Relaxed surfaces of TiSiO4 (F-43m)

Miller indices refer to the conventional cell with roughly a = 8.0 Å. A slab's termination, or an adsorbate's site, needn't be the most stable one. Unless it was free, the lattice is the bulk crystal's, which may come from another functional.

A (210) slab (48 O, 12 Si and 12 Ti atoms), relaxed in r2SCAN+rVV10 with the first 26 atoms held:
72
Lattice="9.6538 0 0 -3.2179 14.391 0 0 0 25.2752" pbc="T T F"
Ti 0 4.317 10.875
Ti 3.218 11.513 10.875
O 3.98 5.719 11.246
O -2.456 12.914 11.246
O -0.847 5.832 11.339
O 2.371 13.028 11.339
Si 4.827 0 11.756
Si -1.609 7.195 11.756
O 6.52 6.855 12.174
O 0.085 14.05 12.174
O 0 3.181 12.266
O 3.218 10.377 12.266
Ti 4.827 6.476 12.638
Ti -1.609 13.671 12.638
O 5.589 0.682 13.009
O -0.847 7.877 13.009
O 0.762 0.795 13.101
O 3.98 7.991 13.101
Si 0 2.159 13.519
Si 3.218 9.354 13.519
O 8.129 1.818 13.936
O 1.694 9.013 13.936
O 4.827 5.34 14.029
O -1.609 12.535 14.029
Ti 6.436 1.439 14.4
Ti 0 8.635 14.4
O 7.274 8.495 7.755
O 9.149 1.505 8.025
Ti 1.102 0.501 8.201
O 6.405 2.064 8.438
O -0.054 10.131 8.45
O 0.306 12.901 8.501
O 2.631 1.324 8.57
O 3.223 5.829 8.597
Si 7.933 2.329 8.681
Si 0.736 11.441 8.772
O -2.838 13.46 8.872
Ti -1.702 9.287 8.998
Ti 4.433 1.989 9.095
O 6.999 10.868 9.466
O 2.149 11.07 9.47
O 8.475 3.446 9.631
O 4.024 3.54 9.695
Si 3.224 5.064 9.935
Si 6.44 12.228 9.991
O 4.844 12.129 10.289
O 1.702 4.55 10.431
O 4.818 1.039 10.512
O -1.551 8.216 10.539
O 6.265 10.555 14.152
O 2.1 12.208 14.583
O 0.728 2.885 14.747
O -0.794 10.147 14.828
Si -2.031 11.201 14.835
O 3.911 9.814 14.894
O 5.663 3.004 15.055
Si 4.796 4.367 15.314
Si 3.223 12.828 15.406
O 6.57 0.046 15.575
O 0.106 7.388 15.813
Ti 5.357 10.474 15.761
O 3.341 4.088 15.878
O 4.417 12.077 16.155
Ti 1.601 3.468 16.283
O 7.02 11.239 16.338
O 5.538 5.413 16.439
O 5.748 8.456 16.579
Si -0.334 6.249 16.775
O 0.47 4.967 17.034
Ti 6.154 6.907 17.14
O 1.677 2.311 17.413
O 7.938 6.562 17.503

A (100) slab (48 O, 12 Si and 12 Ti atoms), relaxed in r2SCAN+rVV10 with the first 20 atoms held:
72
Lattice="7.8823 0 0 0 7.8823 0 0 0 38.3468" pbc="T T F"
Si 1.971 1.971 16.166
Si 5.912 5.912 16.166
O 2.904 1.037 17.099
O 1.037 2.904 17.099
O 6.845 4.978 17.099
O 4.978 6.845 17.099
Ti 3.941 0 18.136
Ti 0 3.941 18.136
O 4.978 1.037 19.173
O 6.845 2.904 19.173
O 1.037 4.978 19.173
O 2.904 6.845 19.173
Si 5.912 1.971 20.107
Si 1.971 5.912 20.107
O 6.845 1.037 21.04
O 4.978 2.904 21.04
O 2.904 4.978 21.04
O 1.037 6.845 21.04
Ti 0 0 22.077
Ti 3.941 3.941 22.077
O 0.002 0.002 8.171
Si 0.854 0.854 9.333
Si 7.031 7.031 9.333
O 2.468 0.619 9.365
O 0.619 2.468 9.365
O 7.266 5.418 9.365
O 5.418 7.266 9.365
Ti 3.943 0.001 10.282
Ti 0.001 3.943 10.282
O 0.002 0.002 10.505
O 4.773 1.214 11.32
O 6.671 3.112 11.321
O 1.214 4.773 11.32
O 3.112 6.671 11.321
Si 5.856 2.028 12.232
Si 2.028 5.856 12.232
O 6.839 1.044 13.069
O 1.044 6.839 13.069
O 4.995 2.889 13.282
O 2.889 4.995 13.282
Ti 0 0 14.132
Ti 3.941 3.941 14.256
O 1.038 1.038 15.196
O 6.844 6.844 15.195
O 2.905 2.905 15.266
O 4.977 4.977 15.267
O 1.042 1.042 23.074
O 2.899 2.899 23.075
O 4.973 4.973 23.157
O 6.851 6.851 23.158
Si 1.971 1.971 24.002
Si 5.912 5.912 24.095
O 2.913 1.027 24.903
O 1.027 2.913 24.903
O 6.852 4.971 25.036
O 4.971 6.852 25.036
Ti 3.898 0.045 26.02
Ti 0.045 3.898 26.02
O 4.801 1.249 27.026
O 7.026 2.696 27.03
O 1.249 4.801 27.026
O 2.696 7.026 27.03
O 5.912 5.912 27.783
Si 5.913 1.971 27.961
Si 1.971 5.913 27.961
O 6.547 0.783 28.88
O 5.276 3.159 28.88
O 3.159 5.276 28.88
O 0.783 6.547 28.88
Ti 4.944 4.944 29.004
Ti 6.879 6.879 29.004
O 5.912 5.912 30.225
